Relaxed point defects in CeMn2Ge4O12 (P4/nbm)

Each is one defect in a periodic cell, named by the atoms that it adds and removes. Nearby atoms may have rearranged, and its site needn't be the most stable one. Unless it was free, the lattice is the bulk crystal's, which may come from another functional.

One interstitial Zn atom (Ce4Ge16Mn8O48Zn), relaxed in r2SCAN+U with the lattice free:
77
Lattice="-0.0001 -0.0001 9.8006 -0.0002 9.9327 -0.0001 -9.9329 0.0002 0.0001" pbc="T T T"
O -6.585 0.58 1.24
O -9.301 1.638 1.196
O -5.606 3.339 1.195
O -8.322 4.397 1.24
O -3.338 5.608 1.196
O -0.579 6.586 1.239
O -4.396 8.323 1.24
O -1.637 9.302 1.195
O -3.673 1.303 1.526
O -1.302 3.674 1.526
O -6.257 6.258 1.562
O -8.651 8.652 1.562
Ge -2.512 0.257 2.394
Ge -4.718 2.464 2.394
Ge -0.257 2.513 2.394
Ge -2.463 4.72 2.394
Ge -7.415 5.22 2.445
Ge -5.219 7.416 2.445
Ge -9.689 7.494 2.445
Ge -7.493 9.689 2.445
O -1.336 1.337 3.232
O -3.639 3.64 3.232
O -8.466 6.444 3.379
O -6.443 8.466 3.379
O -8.314 0.571 3.722
O -5.552 1.656 3.679
O -9.356 3.322 3.679
O -6.594 4.406 3.722
O -1.654 5.553 3.679
O -4.405 6.594 3.722
O -0.57 8.315 3.722
O -3.32 9.357 3.679
Mn -0.187 0.188 4.781
Mn -4.787 4.789 4.781
Ce -7.454 2.489 4.886
Zn -7.453 7.456 4.887
Ce -2.488 7.455 4.886
Mn -4.786 0.19 4.993
Mn -0.187 4.789 4.993
O -6.593 0.571 6.05
O -9.356 1.656 6.094
O -5.552 3.321 6.093
O -8.314 4.405 6.051
O -3.32 5.553 6.094
O -0.57 6.594 6.051
O -4.405 8.315 6.05
O -1.655 9.357 6.093
O -6.443 6.444 6.394
O -8.465 8.467 6.394
O -3.639 1.337 6.541
O -1.336 3.64 6.541
Ge -7.493 5.22 7.328
Ge -9.689 7.416 7.328
Ge -5.219 7.494 7.328
Ge -7.415 9.69 7.328
Ge -2.463 0.257 7.379
Ge -4.719 2.513 7.379
Ge -0.256 2.464 7.379
Ge -2.512 4.719 7.379
O -1.302 1.303 8.247
O -3.673 3.674 8.247
O -8.65 6.258 8.211
O -6.258 8.651 8.211
O -8.322 0.58 8.534
O -6.585 4.397 8.533
O -4.396 6.587 8.533
O -0.579 8.323 8.533
O -5.607 1.638 8.577
O -9.301 3.339 8.578
O -1.637 5.607 8.578
O -3.338 9.302 8.577
Ce -7.454 2.489 9.787
Mn -9.923 4.986 9.779
Mn -4.985 4.987 9.795
Ce -2.487 7.455 9.787
Mn -9.922 9.924 9.795
Mn -4.985 9.924 9.779
